Relaxed structures: Pm-3m ThRh3(100) on P4/nmm Ta2Se(001)

5 cells of ThRh3(100) on 8 of Ta2Se(001), with [02-1] along [110]; the film is strained by +4.0% and +4.0% in the plane and −3.9% along its normal. The learned potential PET-MAD placed the film on the substrate, for up to three pairs of terminations. DFT then relaxed up to 6 Å on each side of the interface, with the rest of the substrate held and the rest of the film rigid, and the same atoms of each slab alone.

The interface (45 Rh, 32 Se, 64 Ta and 15 Th atoms), relaxed in r2SCAN+rVV10:
156
Lattice="6.7328 6.7328 0 -6.7328 6.7328 0 0 0 43.2" pbc="T T F"
Se -0.003 1.685 7.207
Se -3.369 5.052 7.207
Se -0.003 5.052 7.207
Se 3.364 5.052 7.207
Se -3.369 8.418 7.207
Se -0.003 8.418 7.207
Se 3.364 8.418 7.207
Se -0.003 11.784 7.207
Ta -1.686 3.363 8.415
Ta 1.68 3.363 8.415
Ta -5.053 6.729 8.415
Ta -1.686 6.729 8.415
Ta 1.68 6.729 8.415
Ta 5.047 6.73 8.415
Ta -1.686 10.096 8.415
Ta 1.68 10.096 8.415
Ta 0.001 1.684 10.018
Ta -3.366 5.05 10.018
Ta 0.001 5.05 10.018
Ta 3.367 5.05 10.018
Ta -3.365 8.416 10.018
Ta 0.001 8.416 10.018
Ta 3.367 8.416 10.018
Ta 0.001 11.783 10.018
Ta -1.683 3.366 11.537
Ta 1.683 3.366 11.537
Ta -5.05 6.733 11.537
Ta -1.683 6.733 11.537
Ta 1.683 6.733 11.537
Ta 5.05 6.733 11.537
Ta -1.683 10.099 11.537
Ta 1.683 10.099 11.537
Ta 0 1.683 13.164
Ta -3.366 5.05 13.164
Ta 0 5.05 13.164
Ta 3.366 5.05 13.164
Ta -3.366 8.416 13.164
Ta 0 8.416 13.164
Ta 3.366 8.416 13.164
Ta 0 11.782 13.164
Se -1.683 3.366 14.377
Se 1.683 3.366 14.377
Se -5.05 6.733 14.377
Se -1.683 6.733 14.377
Se 1.683 6.733 14.377
Se 5.05 6.733 14.377
Se -1.683 10.099 14.377
Se 1.683 10.099 14.377
Se 0 1.683 17.154
Se -3.366 5.05 17.154
Se 0 5.05 17.154
Se 3.366 5.05 17.154
Se -3.366 8.416 17.154
Se 0 8.416 17.154
Se 3.366 8.416 17.154
Se 0 11.782 17.154
Ta -1.683 3.366 18.367
Ta 1.683 3.366 18.367
Ta -5.05 6.733 18.367
Ta -1.683 6.733 18.367
Ta 1.683 6.733 18.367
Ta 5.05 6.733 18.367
Ta -1.683 10.099 18.367
Ta 1.683 10.099 18.367
Ta 0 1.683 19.994
Ta -3.366 5.05 19.994
Ta 0 5.05 19.994
Ta 3.366 5.05 19.994
Ta -3.366 8.416 19.994
Ta 0 8.416 19.994
Ta 3.366 8.416 19.994
Ta 0 11.782 19.994
Ta -1.682 3.366 21.482
Ta 1.683 3.365 21.507
Ta -5.049 6.733 21.545
Ta -1.683 6.734 21.507
Ta 1.684 6.732 21.534
Ta 5.051 6.732 21.507
Ta -1.683 10.098 21.482
Ta 1.686 10.1 21.507
Ta 0.01 1.68 23.176
Ta -3.372 5.051 23.178
Ta 0.018 5.057 23.184
Ta 3.361 5.064 23.185
Ta -3.367 8.406 23.179
Ta 0.012 8.401 23.183
Ta 3.354 8.406 23.185
Ta 0.005 11.787 23.176
Se -1.683 3.366 24.256
Se 1.684 3.377 24.346
Se -1.664 6.733 24.347
Se 5.044 6.728 24.35
Se -1.681 10.098 24.254
Se 1.689 10.084 24.351
Se -5.045 6.724 24.523
Se 1.693 6.734 24.539
Rh 0.771 1.873 26.111
Rh -4.087 4.825 26.123
Rh -3.139 7.66 26.116
Rh -0.188 12.516 26.114
Rh 0.849 4.843 26.264
Rh 3.584 5.861 26.27
Rh -0.168 7.579 26.257
Rh 2.572 8.608 26.275
Rh -1.652 3.349 26.612
Rh -1.659 10.087 26.609
Th 2.88 3.916 28.144
Th -1.089 5.549 28.145
Th -5.023 6.712 28.137
Th 4.51 7.883 28.146
Th 0.536 9.513 28.146
Rh 1.71 6.717 28.27
Rh 0.292 2.758 28.52
Rh -3.604 3.933 28.528
Rh -2.246 8.133 28.523
Rh -1.066 12.03 28.526
Rh -0.291 0.648 30.169
Rh -1.653 3.348 30.231
Rh 1.026 4.756 30.191
Rh -3.021 6.049 30.169
Rh 3.667 6.031 30.194
Rh -0.248 7.397 30.194
Rh -4.359 8.718 30.168
Rh 2.392 8.671 30.194
Rh -1.656 10.08 30.234
Rh 1.048 11.444 30.169
Rh 0.365 2.675 32.145
Rh -3.674 4.022 32.145
Th 3.056 4.022 32.147
Th -0.984 5.369 32.147
Th -5.024 6.715 32.147
Rh 1.712 6.715 32.145
Rh -2.328 8.061 32.145
Th 4.402 8.062 32.147
Th 0.363 9.408 32.147
Rh -0.981 12.101 32.145
Rh -0.31 0.646 34.161
Rh -1.653 3.345 34.162
Rh 1.036 4.686 34.161
Rh -3.003 6.033 34.161
Rh 3.733 6.038 34.162
Rh -0.306 7.385 34.162
Rh -4.346 8.732 34.162
Rh 2.383 8.726 34.161
Rh -1.657 10.072 34.161
Rh 1.04 11.425 34.162
Rh 0.367 2.666 35.901
Rh -3.673 4.013 35.901
Rh 1.713 6.706 35.901
Rh -2.326 8.053 35.901
Rh -0.98 12.092 35.901
Th 3.054 4.021 36.079
Th -0.986 5.368 36.079
Th -5.025 6.715 36.079
Th 4.401 8.061 36.079
Th 0.361 9.408 36.079

The strained slab of Pm-3m ThRh3(100) alone (45 Rh and 15 Th atoms), relaxed in r2SCAN+rVV10:
60
Lattice="6.7328 6.7328 0 -6.7328 6.7328 0 0 0 23.04" pbc="T T F"
Rh 1 3.543 6.618
Rh 4.898 5.986 6.617
Rh -1.44 7.442 6.618
Rh 2.456 9.883 6.618
Rh 0.039 1.165 6.74
Rh -3.317 5.53 6.738
Rh -3.819 8.404 6.738
Rh 0.545 11.758 6.739
Rh -1.638 3.35 6.904
Rh -1.638 10.081 6.903
Th 2.962 4.103 8.512
Th -0.883 5.483 8.511
Th 4.342 7.948 8.511
Th 0.496 9.328 8.512
Th -5.003 6.716 8.638
Rh 1.73 6.716 8.654
Rh 0.248 2.671 8.922
Rh -3.522 4.028 8.921
Rh -2.315 8.196 8.922
Rh -0.959 11.967 8.921
Rh -0.324 0.6 10.589
Rh -1.637 3.35 10.607
Rh 1.054 4.731 10.587
Rh 3.716 6.041 10.587
Rh -2.95 6.098 10.59
Rh -0.256 7.391 10.587
Rh 2.404 8.702 10.587
Rh -4.386 8.77 10.589
Rh -1.638 10.082 10.607
Rh 1.113 11.396 10.59
Rh 0.384 2.678 12.548
Rh -3.655 4.024 12.548
Th 3.075 4.025 12.549
Th -0.965 5.371 12.549
Th -5.005 6.718 12.549
Rh 1.731 6.717 12.548
Rh -2.309 8.064 12.548
Th 4.421 8.064 12.549
Th 0.382 9.411 12.549
Rh -0.962 12.104 12.548
Rh -0.291 0.649 14.564
Rh -1.634 3.348 14.565
Rh 1.055 4.689 14.564
Rh -2.984 6.035 14.564
Rh 3.752 6.041 14.565
Rh -0.287 7.388 14.565
Rh -4.327 8.734 14.565
Rh 2.402 8.728 14.564
Rh -1.638 10.075 14.564
Rh 1.059 11.427 14.565
Rh 0.386 2.669 16.304
Rh -3.654 4.016 16.304
Rh 1.732 6.709 16.304
Rh -2.307 8.055 16.304
Rh -0.961 12.095 16.304
Th 3.073 4.024 16.481
Th -0.966 5.371 16.481
Th -5.006 6.717 16.481
Th 4.42 8.064 16.481
Th 0.38 9.41 16.481

The interface (45 Rh, 32 Se, 64 Ta and 15 Th atoms), relaxed in r2SCAN+rVV10:
156
Lattice="6.7328 6.7328 0 -6.7328 6.7328 0 0 0 43.2" pbc="T T F"
Se -0.003 1.685 6.992
Se -3.369 5.052 6.992
Se -0.003 5.052 6.992
Se 3.364 5.052 6.992
Se -3.369 8.418 6.992
Se -0.003 8.418 6.992
Se 3.364 8.418 6.992
Se -0.003 11.784 6.992
Ta -1.686 3.363 8.201
Ta 1.68 3.363 8.201
Ta -5.053 6.729 8.201
Ta -1.686 6.729 8.201
Ta 1.68 6.729 8.201
Ta 5.047 6.73 8.201
Ta -1.686 10.096 8.201
Ta 1.68 10.096 8.201
Ta 0.001 1.684 9.804
Ta -3.366 5.05 9.804
Ta 0.001 5.05 9.804
Ta 3.367 5.05 9.804
Ta -3.365 8.416 9.804
Ta 0.001 8.416 9.804
Ta 3.367 8.416 9.804
Ta 0.001 11.783 9.804
Ta -1.683 3.366 11.322
Ta 1.683 3.366 11.322
Ta -5.05 6.733 11.322
Ta -1.683 6.733 11.322
Ta 1.683 6.733 11.322
Ta 5.05 6.733 11.322
Ta -1.683 10.099 11.322
Ta 1.683 10.099 11.322
Ta 0 1.683 12.95
Ta -3.366 5.05 12.95
Ta 0 5.05 12.95
Ta 3.366 5.05 12.95
Ta -3.366 8.416 12.95
Ta 0 8.416 12.95
Ta 3.366 8.416 12.95
Ta 0 11.782 12.95
Se -1.683 3.366 14.163
Se 1.683 3.366 14.163
Se -5.05 6.733 14.163
Se -1.683 6.733 14.163
Se 1.683 6.733 14.163
Se 5.05 6.733 14.163
Se -1.683 10.099 14.163
Se 1.683 10.099 14.163
Se 0 1.683 16.939
Se -3.366 5.05 16.939
Se 0 5.05 16.939
Se 3.366 5.05 16.939
Se -3.366 8.416 16.939
Se 0 8.416 16.939
Se 3.366 8.416 16.939
Se 0 11.782 16.939
Ta -1.683 3.366 18.152
Ta 1.683 3.366 18.152
Ta -5.05 6.733 18.152
Ta -1.683 6.733 18.152
Ta 1.683 6.733 18.152
Ta 5.05 6.733 18.152
Ta -1.683 10.099 18.152
Ta 1.683 10.099 18.152
Ta 0 1.683 19.779
Ta -3.366 5.05 19.779
Ta 0 5.05 19.779
Ta 3.366 5.05 19.779
Ta -3.366 8.416 19.779
Ta 0 8.416 19.779
Ta 3.366 8.416 19.779
Ta 0 11.782 19.779
Ta -1.679 3.374 21.267
Ta 1.695 3.364 21.307
Ta -5.047 6.744 21.306
Ta -1.694 6.736 21.306
Ta 1.679 6.725 21.266
Ta 5.057 6.729 21.267
Ta -1.686 10.088 21.307
Ta 1.676 10.104 21.267
Ta 0.109 1.726 22.946
Ta 3.41 4.941 22.947
Ta 0 5.049 22.916
Ta -3.409 5.158 22.945
Ta -0.108 8.373 22.946
Ta 3.367 8.417 22.866
Ta 0 11.783 22.916
Ta -3.365 8.416 23.051
Se -1.726 3.386 24.007
Se 1.725 6.713 24.005
Se 5.069 6.776 24.006
Se 1.663 10.057 24.006
Se 1.725 3.431 24.382
Se -1.722 6.667 24.381
Se -5.114 6.773 24.381
Se -1.617 10.058 24.382
Rh 2.011 4.316 26.729
Rh -1.996 5.778 26.729
Rh -5.995 7.05 26.73
Th -3.36 8.414 26.694
Rh -0.725 9.775 26.727
Th -0.655 2.982 26.779
Th 4.677 5.709 26.78
Th 0.671 7.111 26.781
Th 2.074 11.117 26.779
Rh 3.372 8.413 27.541
Rh 1.38 2.341 28.648
Rh 0.007 5.045 28.621
Rh -4.02 6.42 28.648
Rh -1.367 7.752 28.647
Rh -2.699 10.405 28.648
Rh 0.007 11.779 28.621
Rh -2.6 3.915 28.652
Rh 2.616 6.177 28.653
Rh 5.607 7.655 28.653
Rh 1.137 9.172 28.652
Rh 3.373 8.412 30.431
Th -0.654 3.027 30.64
Th 4.72 5.708 30.64
Th 0.668 7.066 30.639
Th -3.36 8.413 30.636
Th 2.027 11.118 30.639
Rh 2.025 4.347 30.694
Rh -2.01 5.742 30.694
Rh -6.028 7.062 30.693
Rh -0.69 9.76 30.694
Rh 1.353 2.351 32.583
Rh -2.687 3.697 32.583
Rh 0.009 5.048 32.584
Rh -4.031 6.394 32.584
Rh 2.699 6.391 32.583
Rh -1.341 7.737 32.583
Rh 5.395 7.741 32.584
Rh 1.356 9.088 32.584
Rh -2.684 10.434 32.584
Rh 0.006 11.777 32.583
Rh 2.026 4.375 34.489
Rh -2.013 5.721 34.489
Rh -6.053 7.068 34.489
Rh 3.373 8.414 34.489
Rh -0.667 9.761 34.489
Th -0.663 3.034 34.568
Th 4.723 5.727 34.568
Th 0.684 7.073 34.568
Th -3.356 8.42 34.568
Th 2.03 11.113 34.568
Rh 1.353 2.342 36.271
Rh -2.686 3.689 36.271
Rh 0.009 5.053 36.269
Rh -4.031 6.4 36.269
Rh 2.7 6.382 36.271
Rh -1.34 7.728 36.271
Rh 5.395 7.746 36.269
Rh 1.355 9.093 36.269
Rh -2.684 10.44 36.269
Rh 0.007 11.768 36.271

The strained slab of Pm-3m ThRh3(100) alone (45 Rh and 15 Th atoms), relaxed in r2SCAN+rVV10:
60
Lattice="6.7328 6.7328 0 -6.7328 6.7328 0 0 0 23.04" pbc="T T F"
Th -0.663 3.028 6.752
Th 4.723 5.721 6.752
Th 0.683 7.068 6.752
Th -3.356 8.415 6.752
Th 2.03 11.109 6.752
Rh 2.033 4.369 7.034
Rh -2.006 5.716 7.034
Rh -6.045 7.062 7.034
Rh 3.38 8.409 7.035
Rh -0.66 9.756 7.034
Rh -2.682 3.698 8.65
Rh 2.704 6.39 8.65
Rh 5.401 7.738 8.65
Rh 1.36 9.085 8.65
Rh 1.358 2.35 8.65
Rh 0.014 5.045 8.65
Rh -4.025 6.392 8.65
Rh -1.335 7.737 8.65
Rh -2.679 10.431 8.65
Rh 0.011 11.776 8.65
Th -0.661 3.026 10.664
Rh 2.032 4.371 10.686
Rh -2.007 5.718 10.686
Th 4.725 5.72 10.665
Rh -6.047 7.064 10.686
Th 0.686 7.066 10.665
Th -3.354 8.413 10.665
Rh 3.379 8.411 10.685
Rh -0.661 9.757 10.686
Th 2.032 11.105 10.665
Rh 1.358 2.35 12.608
Rh -2.682 3.697 12.608
Rh 0.014 5.047 12.608
Rh -4.025 6.393 12.608
Rh 2.704 6.39 12.608
Rh -1.335 7.736 12.608
Rh 5.401 7.74 12.608
Rh 1.361 9.087 12.608
Rh -2.679 10.433 12.608
Rh 0.011 11.776 12.608
Rh 2.031 4.374 14.514
Rh -2.008 5.72 14.514
Rh -6.048 7.067 14.514
Rh 3.378 8.414 14.514
Rh -0.662 9.76 14.514
Th -0.658 3.033 14.592
Th 4.729 5.726 14.592
Th 0.689 7.072 14.592
Th -3.351 8.419 14.592
Th 2.035 11.112 14.592
Rh 1.359 2.341 16.295
Rh -2.681 3.688 16.295
Rh 0.014 5.052 16.294
Rh -4.026 6.399 16.294
Rh 2.705 6.381 16.295
Rh -1.335 7.728 16.295
Rh 5.4 7.745 16.294
Rh 1.36 9.092 16.294
Rh -2.679 10.439 16.294
Rh 0.012 11.767 16.295
